Relaxed crystal structures

AlSb (F-43m), relaxed in LDA:
{"group": "F-43m", "cell": {"a": 6.107}, "sites": [["Al", "4a", 0, 0, 0], ["Sb", "4c", 0.25, 0.25, 0.25]]}
